Relaxed structures from a DFT study of Ni on Si's site at the Frank partial of interstitial type in Si (Fd-3m)

They can include metastable forms and reference structures, such as a clean host or a free molecule. Learned potentials proposed many of the starting structures, and made any amorphous part.

The defect in the dipole's cell (NiSi623, charge +2), relaxed in r2SCAN:
624
Lattice="20.0514 -20.3168 -0.0005 20.2121 20.3168 -0.0013 0 0 15.3992" pbc="T T T"
Si 25.355 -12.403 0.017
Si 25.373 -10.059 0.045
Si 18.655 -9.758 0.02
Si 14.128 -9.152 0.011
Si 20.906 -9.009 0.033
Si 14.151 -6.761 0.045
Si 23.347 5.914 0.048
Si 25.574 6.803 0.027
Si 18.804 9.014 0.032
Si 25.585 9.194 -0.003
Si 21.051 9.768 0.012
Si 14.327 12.389 0.022
Si 27.661 -9.543 0.08
Si 27.66 -7.162 0.08
Si 20.944 -6.655 0.063
Si 29.927 -6.601 0.075
Si 23.228 -5.968 0.073
Si 16.388 -5.892 0.062
Si 29.96 -4.218 0.076
Si 23.295 -3.588 0.097
Si 16.408 -3.513 0.108
Si 25.6 -2.899 0.099
Si 11.812 -2.81 0.119
Si 18.692 -2.736 0.108
Si 25.721 -0.476 0.132
Si 21.07 2.749 0.103
Si 27.903 2.942 0.072
Si 23.349 3.531 0.087
Si 16.469 3.596 0.123
Si 16.506 5.971 0.086
Si 9.776 6.546 0.12
Si 18.785 6.662 0.064
Si 12.046 7.122 0.104
Si 12.039 9.504 0.083
Si 14.324 10.042 0.051
Si 18.758 -0.365 0.171
Si 21.047 0.377 0.158
Si 27.987 0.486 0.201
Si 14.179 2.887 0.155
Si 9.758 4.148 0.171
Si 14.194 0.468 0.269
Si 11.926 -0.297 0.425
Si 8.279 -1.337 1.474
Si 31.256 1.39 1.501
Si 5.989 -1.136 1.602
Si 33.547 -1.132 1.704
Si 5.933 1.126 1.666
Si 33.544 1.141 1.733
Si 22.042 18.35 1.744
Si 19.69 -19.149 1.774
Si 6.379 -4.758 1.845
Si 8.501 -3.631 1.843
Si 35.694 -1.94 1.783
Si 3.818 1.952 1.752
Si 37.748 1.974 1.763
Si 22.114 16.009 1.841
Si 19.887 19.155 1.771
Si 24.106 -16.065 1.881
Si 17.539 -15.998 1.86
Si 19.738 -15.207 1.872
Si 26.438 -13.259 1.942
Si 13.089 -13.176 1.887
Si 19.748 -12.873 1.907
Si 15.271 -12.215 1.903
Si 21.986 -12.147 1.922
Si 15.287 -9.858 1.934
Si 10.817 -9.554 1.901
Si 17.516 -9.007 1.948
Si 10.866 -7.175 1.894
Si 33.311 -4.742 1.905
Si 35.602 -4.254 1.885
Si 29.262 -0.749 1.899
Si 31.192 3.699 1.87
Si 6.355 4.732 1.903
Si 33.301 4.815 1.861
Si 28.847 7.249 1.899
Si 22.202 9.031 1.938
Si 28.893 9.625 1.899
Si 24.426 9.897 1.92
Si 17.701 12.147 1.92
Si 24.429 12.254 1.888
Si 19.935 12.88 1.899
Si 13.246 13.246 1.948
Si 26.612 13.233 1.87
Si 19.92 15.212 1.863
Si 28.74 -10.456 2.011
Si 22.017 -9.809 1.955
Si 24.295 -9.184 1.971
Si 30.997 -7.514 2.004
Si 24.331 -6.819 1.994
Si 17.542 -6.645 1.982
Si 26.617 -6.21 2.006
Si 12.993 -6.022 1.973
Si 19.809 -5.873 1.992
Si 26.687 -3.801 2.018
Si 12.984 -3.588 2.034
Si 19.856 -3.508 2.024
Si 28.984 -3.192 2.023
Si 22.157 -2.781 2.025
Si 15.25 -2.734 2.039
Si 17.62 2.794 2.048
Si 24.526 2.754 2.01
Si 19.91 3.525 2.023
Si 26.759 3.659 2.009
Si 19.931 5.889 1.99
Si 26.733 6.087 1.963
Si 13.114 6.193 2.033
Si 22.192 6.668 1.97
Si 15.396 6.815 2.008
Si 8.695 7.48 2.03
Si 15.413 9.179 1.977
Si 17.688 9.81 1.954
Si 10.958 10.423 2.008
Si 22.253 -0.407 2.06
Si 24.576 0.349 2.062
Si 17.608 0.419 2.101
Si 10.795 3.145 2.131
Si 13.079 3.787 2.071
Si 15.332 -0.341 2.164
Si 10.875 0.709 2.428
Si 8.811 -0.07 3.338
Si 5.003 -1.921 3.549
Si 30.881 0.273 3.519
Si 7.13 1.591 3.588
Si 34.605 1.948 3.62
Si 20.716 -18.346 3.702
Si 32.45 -1.562 3.695
Si 2.841 -1.159 3.659
Si 36.763 -1.147 3.685
Si 2.807 1.155 3.677
Si 36.758 1.171 3.691
Si 18.861 18.352 3.695
Si 20.813 -16.003 3.792
Si 23.035 -15.269 3.808
Si 16.455 -15.224 3.792
Si 23.073 -12.953 3.844
Si 16.431 -12.899 3.825
Si 18.645 -12.094 3.836
Si 11.968 -10.204 3.829
Si 9.714 -6.527 3.81
Si 5.172 -4.211 3.76
Si 9.731 -4.136 3.792
Si 32.255 -3.875 3.838
Si 7.436 3.875 3.825
Si 30 4.237 3.808
Si 34.493 4.248 3.78
Si 30 6.614 3.821
Si 32.136 7.75 3.815
Si 27.743 10.271 3.824
Si 21.049 12.11 3.826
Si 27.787 12.636 3.802
Si 16.609 12.948 3.843
Si 23.26 12.925 3.809
Si 23.214 15.247 3.772
Si 16.628 15.265 3.807
Si 18.843 16.007 3.784
Si 25.355 -12.399 3.866
Si 25.376 -10.055 3.895
Si 18.66 -9.751 3.87
Si 27.663 -9.533 3.931
Si 14.132 -9.149 3.861
Si 20.911 -9.004 3.882
Si 27.663 -7.15 3.936
Si 14.153 -6.759 3.894
Si 20.949 -6.65 3.912
Si 29.927 -6.575 3.942
Si 23.233 -5.964 3.921
Si 16.391 -5.89 3.911
Si 23.302 -3.584 3.944
Si 25.609 -2.894 3.949
Si 21.075 2.749 3.945
Si 27.976 2.89 3.921
Si 23.353 3.527 3.927
Si 23.348 5.912 3.895
Si 16.506 5.971 3.935
Si 18.786 6.663 3.912
Si 25.572 6.809 3.882
Si 18.804 9.015 3.881
Si 25.584 9.199 3.851
Si 12.039 9.507 3.932
Si 21.051 9.768 3.861
Si 14.324 10.04 3.901
Si 14.331 12.385 3.87
Si 29.948 -4.176 3.968
Si 16.412 -3.511 3.955
Si 11.812 -2.81 3.969
Si 18.698 -2.734 3.952
Si 25.772 -0.478 3.978
Si 18.776 -0.364 4.004
Si 21.075 0.376 3.978
Si 14.179 2.886 4.003
Si 16.469 3.596 3.97
Si 9.756 4.148 4.021
Si 9.776 6.546 3.97
Si 12.044 7.124 3.954
Si 28.155 0.364 4.083
Si 14.193 0.467 4.116
Si 11.925 -0.298 4.274
Si 8.27 -1.337 5.325
Si 5.979 -1.136 5.456
Si 5.921 1.126 5.52
Si 31.419 1.446 5.509
Si 19.706 -19.148 5.632
Si 35.8 -1.951 5.628
Si 33.693 -1.102 5.602
Si 33.691 1.165 5.558
Si 3.803 1.95 5.61
Si 37.77 1.978 5.626
Si 22.038 18.351 5.593
Si 19.882 19.156 5.62
Si 24.102 -16.067 5.731
Si 17.544 -15.994 5.713
Si 19.742 -15.206 5.723
Si 13.093 -13.171 5.742
Si 10.867 -7.177 5.745
Si 6.377 -4.757 5.697
Si 35.619 -4.257 5.734
Si 8.499 -3.631 5.694
Si 31.199 3.742 5.736
Si 33.325 4.823 5.723
Si 24.427 12.257 5.74
Si 19.935 12.881 5.748
Si 26.61 13.234 5.723
Si 19.923 15.213 5.712
Si 22.115 16.01 5.691
Si 26.437 -13.259 5.791
Si 19.75 -12.873 5.758
Si 15.277 -12.213 5.755
Si 21.987 -12.147 5.772
Si 15.288 -9.857 5.785
Si 22.016 -9.811 5.805
Si 10.817 -9.557 5.753
Si 24.292 -9.186 5.821
Si 17.517 -9.007 5.798
Si 24.322 -6.822 5.847
Si 17.541 -6.646 5.831
Si 12.993 -6.023 5.822
Si 19.807 -5.874 5.84
Si 33.327 -4.743 5.761
Si 26.767 3.62 5.845
Si 6.352 4.732 5.753
Si 19.931 5.888 5.838
Si 26.737 6.063 5.802
Si 22.192 6.666 5.817
Si 28.844 7.244 5.751
Si 22.201 9.03 5.788
Si 15.414 9.177 5.826
Si 28.892 9.622 5.75
Si 17.689 9.81 5.803
Si 24.424 9.9 5.772
Si 17.702 12.147 5.769
Si 13.252 13.245 5.794
Si 28.741 -10.454 5.861
Si 31.001 -7.509 5.858
Si 26.603 -6.211 5.863
Si 26.655 -3.803 5.886
Si 12.985 -3.589 5.882
Si 19.853 -3.51 5.871
Si 28.93 -3.161 5.926
Si 22.151 -2.784 5.87
Si 15.251 -2.735 5.886
Si 22.242 -0.409 5.891
Si 17.615 0.418 5.938
Si 24.554 0.35 5.897
Si 17.62 2.793 5.893
Si 24.52 2.75 5.85
Si 19.91 3.523 5.867
Si 13.079 3.786 5.919
Si 13.114 6.192 5.881
Si 15.396 6.813 5.857
Si 8.694 7.482 5.879
Si 10.959 10.426 5.858
Si 15.337 -0.341 6.006
Si 10.795 3.144 5.979
Si 28.891 -0.715 6.2
Si 10.877 0.708 6.276
Si 8.812 -0.07 7.185
Si 30.853 0.074 7.291
Si 4.989 -1.918 7.404
Si 7.132 1.591 7.434
Si 32.524 -1.585 7.532
Si 2.823 -1.16 7.519
Si 2.792 1.155 7.542
Si 34.632 1.954 7.511
Si 20.697 -18.35 7.577
Si 20.809 -16.006 7.647
Si 16.463 -15.224 7.648
Si 5.169 -4.208 7.612
Si 9.733 -4.138 7.642
Si 36.79 -1.145 7.561
Si 36.778 1.171 7.556
Si 34.504 4.25 7.647
Si 23.212 15.251 7.624
Si 18.849 16.007 7.636
Si 18.88 18.352 7.56
Si 23.032 -15.271 7.66
Si 23.071 -12.955 7.695
Si 16.432 -12.901 7.679
Si 25.354 -12.401 7.716
Si 18.645 -12.097 7.688
Si 11.965 -10.214 7.681
Si 25.373 -10.057 7.745
Si 18.656 -9.755 7.721
Si 14.128 -9.154 7.712
Si 20.905 -9.01 7.733
Si 14.15 -6.763 7.744
Si 9.715 -6.53 7.66
Si 32.255 -3.883 7.681
Si 7.436 3.876 7.673
Si 29.959 4.208 7.67
Si 23.347 5.909 7.742
Si 29.987 6.594 7.673
Si 25.575 6.796 7.725
Si 32.128 7.738 7.669
Si 18.804 9.014 7.73
Si 25.586 9.19 7.696
Si 21.05 9.769 7.71
Si 14.326 10.04 7.749
Si 27.744 10.264 7.677
Si 21.047 12.112 7.677
Si 14.335 12.386 7.719
Si 27.788 12.631 7.653
Si 16.613 12.948 7.694
Si 23.256 12.929 7.66
Si 16.635 15.264 7.661
Si 27.661 -9.534 7.781
Si 27.66 -7.151 7.787
Si 20.937 -6.658 7.763
Si 29.925 -6.574 7.793
Si 23.217 -5.973 7.774
Si 16.388 -5.893 7.76
Si 29.942 -4.174 7.828
Si 23.27 -3.597 7.801
Si 16.408 -3.514 7.803
Si 25.556 -2.891 7.813
Si 11.814 -2.811 7.818
Si 18.692 -2.737 7.8
Si 18.766 -0.366 7.847
Si 21.058 0.375 7.819
Si 21.068 2.747 7.791
Si 27.911 2.842 7.791
Si 23.345 3.525 7.772
Si 16.471 3.594 7.818
Si 16.507 5.97 7.784
Si 9.776 6.545 7.818
Si 18.786 6.662 7.761
Si 12.046 7.122 7.801
Si 12.041 9.504 7.779
Si 25.567 -0.466 7.902
Si 14.181 2.885 7.851
Si 9.756 4.147 7.87
Si 27.816 0.312 8.041
Si 14.199 0.466 7.962
Si 11.93 -0.299 8.121
Si 8.273 -1.337 9.171
Si 5.983 -1.136 9.303
Si 31.339 1.36 9.281
Si 5.929 1.127 9.369
Si 33.621 1.156 9.402
Si 19.67 -19.148 9.509
Si 6.377 -4.756 9.545
Si 8.501 -3.63 9.543
Si 35.797 -1.948 9.496
Si 33.692 -1.108 9.475
Si 3.813 1.95 9.459
Si 37.722 1.969 9.524
Si 22.113 16.012 9.545
Si 22.024 18.353 9.46
Si 19.864 19.156 9.501
Si 24.104 -16.066 9.581
Si 17.536 -16.002 9.574
Si 19.735 -15.212 9.578
Si 26.437 -13.259 9.64
Si 13.083 -13.194 9.594
Si 19.744 -12.879 9.611
Si 15.266 -12.226 9.606
Si 21.982 -12.152 9.623
Si 15.281 -9.868 9.635
Si 10.815 -9.563 9.604
Si 17.51 -9.015 9.648
Si 10.867 -7.182 9.595
Si 33.327 -4.747 9.606
Si 35.617 -4.256 9.583
Si 31.182 3.672 9.565
Si 6.353 4.731 9.602
Si 33.301 4.793 9.577
Si 28.843 7.226 9.609
Si 22.2 9.029 9.636
Si 28.892 9.609 9.603
Si 24.424 9.898 9.616
Si 17.701 12.148 9.623
Si 24.427 12.256 9.585
Si 19.934 12.881 9.601
Si 13.254 13.241 9.643
Si 26.609 13.235 9.57
Si 19.921 15.215 9.568
Si 28.741 -10.457 9.708
Si 22.01 -9.816 9.656
Si 24.287 -9.193 9.671
Si 31.004 -7.521 9.7
Si 24.313 -6.83 9.696
Si 17.533 -6.653 9.682
Si 26.593 -6.217 9.712
Si 12.993 -6.026 9.673
Si 19.796 -5.882 9.692
Si 26.633 -3.81 9.731
Si 12.985 -3.591 9.732
Si 19.835 -3.519 9.724
Si 22.124 -2.791 9.728
Si 15.251 -2.736 9.737
Si 24.484 2.75 9.711
Si 17.619 2.792 9.744
Si 19.908 3.522 9.718
Si 26.733 3.621 9.702
Si 19.931 5.887 9.687
Si 26.725 6.06 9.656
Si 13.116 6.191 9.73
Si 22.191 6.665 9.666
Si 15.397 6.813 9.707
Si 8.695 7.479 9.728
Si 15.414 9.178 9.676
Si 17.689 9.81 9.655
Si 10.961 10.417 9.703
Si 28.907 -3.167 9.774
Si 22.153 -0.413 9.771
Si 17.616 0.417 9.79
Si 24.412 0.351 9.792
Si 10.796 3.144 9.828
Si 13.081 3.785 9.768
Si 15.338 -0.342 9.857
Si 28.834 -0.723 10.033
Si 10.881 0.707 10.123
Si 8.818 -0.072 11.033
Si 30.787 0.094 11.166
Si 5 -1.921 11.252
Si 7.139 1.591 11.284
Si 20.712 -18.349 11.422
Si 32.468 -1.575 11.386
Si 2.837 -1.16 11.368
Si 2.805 1.154 11.387
Si 36.658 1.167 11.439
Si 34.467 1.904 11.423
Si 18.833 18.357 11.436
Si 20.813 -16.006 11.497
Si 23.035 -15.27 11.51
Si 16.433 -15.244 11.501
Si 23.071 -12.955 11.545
Si 16.416 -12.917 11.53
Si 18.632 -12.108 11.538
Si 11.964 -10.221 11.531
Si 9.714 -6.528 11.507
Si 5.171 -4.21 11.461
Si 9.733 -4.136 11.49
Si 32.252 -3.884 11.522
Si 36.727 -1.15 11.458
Si 7.438 3.876 11.523
Si 29.966 4.156 11.516
Si 34.469 4.216 11.508
Si 29.998 6.559 11.522
Si 32.123 7.728 11.518
Si 25.582 9.198 11.544
Si 27.74 10.27 11.521
Si 21.048 12.109 11.527
Si 27.787 12.634 11.499
Si 16.608 12.95 11.547
Si 23.259 12.925 11.509
Si 23.214 15.247 11.473
Si 16.627 15.268 11.515
Si 18.839 16.01 11.49
Si 25.354 -12.403 11.566
Si 25.372 -10.06 11.594
Si 18.649 -9.765 11.571
Si 27.66 -9.541 11.628
Si 14.126 -9.158 11.562
Si 20.898 -9.017 11.583
Si 27.658 -7.16 11.631
Si 14.149 -6.766 11.595
Si 20.93 -6.666 11.613
Si 29.928 -6.599 11.632
Si 23.209 -5.982 11.624
Si 16.385 -5.896 11.612
Si 29.943 -4.209 11.647
Si 21.058 2.749 11.649
Si 27.894 2.832 11.628
Si 23.332 3.532 11.633
Si 23.34 5.914 11.596
Si 16.507 5.97 11.634
Si 18.787 6.661 11.612
Si 25.565 6.808 11.572
Si 18.804 9.014 11.581
Si 12.041 9.501 11.628
Si 21.052 9.767 11.56
Si 14.326 10.04 11.6
Si 14.33 12.387 11.573
Si 23.258 -3.606 11.65
Si 16.405 -3.516 11.657
Si 25.541 -2.904 11.661
Si 11.814 -2.811 11.667
Si 18.687 -2.738 11.657
Si 25.516 -0.483 11.737
Si 18.747 -0.367 11.717
Si 21.028 0.376 11.703
Si 14.181 2.886 11.702
Si 16.472 3.594 11.67
Si 9.758 4.146 11.719
Si 9.777 6.545 11.668
Si 12.047 7.119 11.65
Si 27.752 0.301 11.847
Si 14.2 0.467 11.814
Si 11.931 -0.298 11.971
Si 8.28 -1.338 13.021
Si 5.99 -1.137 13.151
Si 5.936 1.126 13.217
Si 19.677 -19.15 13.34
Si 33.385 1.115 13.32
Si 3.822 1.951 13.305
Si 37.729 1.967 13.343
Si 22.036 18.349 13.302
Si 19.879 19.154 13.341
Si 24.107 -16.064 13.431
Si 17.537 -16.004 13.417
Si 19.735 -15.211 13.424
Si 13.067 -13.218 13.444
Si 10.815 -9.558 13.449
Si 10.866 -7.178 13.442
Si 6.379 -4.758 13.395
Si 35.601 -4.254 13.435
Si 8.502 -3.631 13.392
Si 35.664 -1.935 13.378
Si 33.506 -1.15 13.421
Si 31.037 1.178 13.397
Si 31.136 3.568 13.433
Si 33.253 4.758 13.426
Si 28.845 7.238 13.44
Si 28.892 9.617 13.443
Si 24.429 12.254 13.437
Si 19.934 12.88 13.449
Si 26.611 13.233 13.419
Si 19.919 15.212 13.416
Si 22.113 16.008 13.393
Si 26.437 -13.259 13.491
Si 19.744 -12.878 13.458
Si 15.252 -12.237 13.456
Si 21.982 -12.152 13.472
Si 15.277 -9.875 13.485
Si 22.011 -9.816 13.505
Si 24.288 -9.193 13.521
Si 17.507 -9.019 13.498
Si 31.001 -7.531 13.548
Si 24.317 -6.83 13.543
Si 17.534 -6.655 13.533
Si 12.992 -6.024 13.522
Si 19.798 -5.882 13.543
Si 33.311 -4.738 13.462
Si 26.732 3.651 13.531
Si 6.356 4.731 13.452
Si 19.93 5.889 13.541
Si 26.726 6.08 13.495
Si 22.19 6.667 13.521
Si 22.201 9.031 13.488
Si 15.413 9.179 13.527
Si 17.689 9.81 13.504
Si 24.425 9.898 13.469
Si 17.7 12.148 13.473
Si 13.246 13.247 13.496
Si 28.74 -10.459 13.558
Si 26.6 -6.225 13.557
Si 26.652 -3.82 13.563
Si 12.984 -3.589 13.583
Si 19.841 -3.517 13.578
Si 28.934 -3.186 13.569
Si 22.133 -2.788 13.583
Si 15.249 -2.735 13.59
Si 22.178 -0.411 13.637
Si 17.618 2.794 13.599
Si 24.494 2.753 13.56
Si 19.907 3.524 13.576
Si 13.081 3.786 13.619
Si 13.115 6.192 13.581
Si 15.397 6.814 13.557
Si 8.695 7.477 13.578
Si 10.961 10.411 13.553
Si 28.979 -0.726 13.676
Si 15.331 -0.341 13.715
Si 17.606 0.418 13.654
Si 24.454 0.351 13.657
Si 10.797 3.145 13.679
Si 10.881 0.708 13.974
Si 8.819 -0.072 14.884
Si 5.006 -1.921 15.099
Si 7.141 1.591 15.134
Si 2.845 -1.16 15.211
Si 2.809 1.154 15.229
Si 36.688 1.162 15.25
Si 34.507 1.911 15.198
Si 20.717 -18.347 15.256
Si 20.814 -16.004 15.343
Si 16.439 -15.238 15.341
Si 5.172 -4.211 15.31
Si 9.732 -4.137 15.341
Si 32.121 -1.503 15.285
Si 36.743 -1.157 15.27
Ni 30.313 0.006 15.314
Si 34.477 4.221 15.333
Si 27.788 12.631 15.348
Si 23.214 15.246 15.322
Si 18.837 16.005 15.337
Si 18.846 18.35 15.264
Si 23.036 -15.269 15.358
Si 23.072 -12.954 15.394
Si 16.422 -12.911 15.374
Si 18.637 -12.102 15.386
Si 11.966 -10.206 15.377
Si 9.714 -6.529 15.357
Si 32.266 -3.842 15.384
Si 7.438 3.877 15.374
Si 29.976 4.235 15.359
Si 29.994 6.61 15.365
Si 32.126 7.748 15.364
Si 27.744 10.266 15.369
Si 21.048 12.11 15.376
Si 16.606 12.95 15.395
Si 23.26 12.925 15.359
Si 16.621 15.268 15.361
